Relaxed structures: monolayer ZrNCl on Rh(111)

The learned potential PET-MAD placed the sheet on the contact. DFT then relaxed the sheet and the contact's outer planes.

The sheet on a slab of the contact (Cl8N8Rh28Zr8), relaxed in r2SCAN+rVV10:
52
Lattice="7.2073 0 0 -3.6036 6.2417 0 0 0 29.5504" pbc="T T F"
Rh 0 0 7.04
Rh 2.574 0.892 7.04
Rh 5.148 1.783 7.04
Rh 0.515 2.675 7.04
Rh 3.089 3.567 7.04
Rh -1.544 4.458 7.04
Rh 1.03 5.35 7.04
Rh 5.663 0.297 9.171
Rh 1.03 1.189 9.171
Rh 3.604 2.081 9.171
Rh -1.03 2.972 9.171
Rh 1.544 3.864 9.171
Rh 4.118 4.756 9.171
Rh -0.515 5.647 9.171
Rh 4.118 0.594 11.292
Rh -0.515 1.486 11.292
Rh 2.059 2.378 11.292
Rh 4.633 3.27 11.292
Rh 0 4.161 11.292
Rh 2.574 5.053 11.292
Rh -2.059 5.944 11.292
Rh 2.571 0.895 13.415
Rh 5.152 1.787 13.431
Rh 0.516 2.674 13.411
Rh 3.088 3.562 13.419
Rh -1.546 4.458 13.411
Rh -3.598 6.239 13.433
Rh 1.024 5.35 13.466
Cl 0.698 5.449 16.23
Cl -1.138 2.334 16.259
Cl 2.489 2.335 16.264
Cl -2.939 5.476 16.257
Zr 0.679 1.295 18.098
Zr 4.283 1.301 18.097
Zr -1.124 4.417 18.096
Zr 2.48 4.419 18.097
N 2.485 0.254 18.524
N 6.082 0.257 18.532
N 0.676 3.378 18.526
N 4.282 3.382 18.531
N 0.68 1.296 20.252
N 4.282 1.3 20.254
N -1.123 4.418 20.253
N 2.478 4.418 20.255
Zr 2.482 0.257 20.703
Zr 6.083 0.257 20.705
Zr 0.678 3.377 20.704
Zr 4.282 3.38 20.706
Cl -1.122 2.338 22.509
Cl 2.479 2.338 22.509
Cl -2.925 5.459 22.509
Cl 0.678 5.459 22.509

The sheet on a slab of the contact (Cl8N8Rh35Zr8), relaxed in r2SCAN+rVV10:
59
Lattice="7.2073 0 0 -3.6036 6.2417 0 0 0 31.7258" pbc="T T F"
Rh 4.118 0.594 7.02
Rh -0.515 1.486 7.02
Rh 2.059 2.378 7.02
Rh 4.633 3.27 7.02
Rh 0 4.161 7.02
Rh 2.574 5.053 7.02
Rh -2.059 5.944 7.02
Rh 0 0 9.141
Rh 2.574 0.892 9.141
Rh 5.148 1.783 9.141
Rh 0.515 2.675 9.141
Rh 3.089 3.567 9.141
Rh -1.544 4.458 9.141
Rh 1.03 5.35 9.141
Rh 5.663 0.297 11.307
Rh 1.03 1.189 11.307
Rh 3.604 2.081 11.307
Rh -1.03 2.972 11.307
Rh 1.544 3.864 11.307
Rh 4.118 4.756 11.307
Rh -0.515 5.647 11.307
Rh 4.118 0.594 13.464
Rh -0.515 1.486 13.464
Rh 2.059 2.378 13.464
Rh 4.633 3.27 13.464
Rh 0 4.161 13.464
Rh 2.574 5.053 13.464
Rh -2.059 5.944 13.464
Rh 2.571 0.894 15.58
Rh 5.15 1.786 15.594
Rh 0.516 2.674 15.576
Rh 3.088 3.563 15.583
Rh -1.545 4.458 15.575
Rh 1.025 5.35 15.629
Rh -3.599 6.241 15.596
Cl 0.7 5.447 18.425
Cl -1.134 2.331 18.455
Cl 2.491 2.332 18.461
Cl -2.936 5.472 18.453
Zr 0.681 1.293 20.289
Zr 4.286 1.298 20.288
Zr -1.122 4.414 20.287
Zr 2.483 4.416 20.288
N 2.487 0.252 20.718
N 6.084 0.254 20.725
N 0.679 3.376 20.719
N 4.285 3.379 20.724
N 0.683 1.294 22.444
N 4.284 1.297 22.446
N -1.12 4.416 22.445
N 2.481 4.416 22.447
Zr 2.484 0.254 22.895
Zr 6.086 0.255 22.897
Zr 0.681 3.375 22.896
Zr 4.284 3.377 22.898
Cl -1.12 2.335 24.701
Cl 2.482 2.335 24.701
Cl -2.922 5.456 24.701
Cl 0.68 5.457 24.701
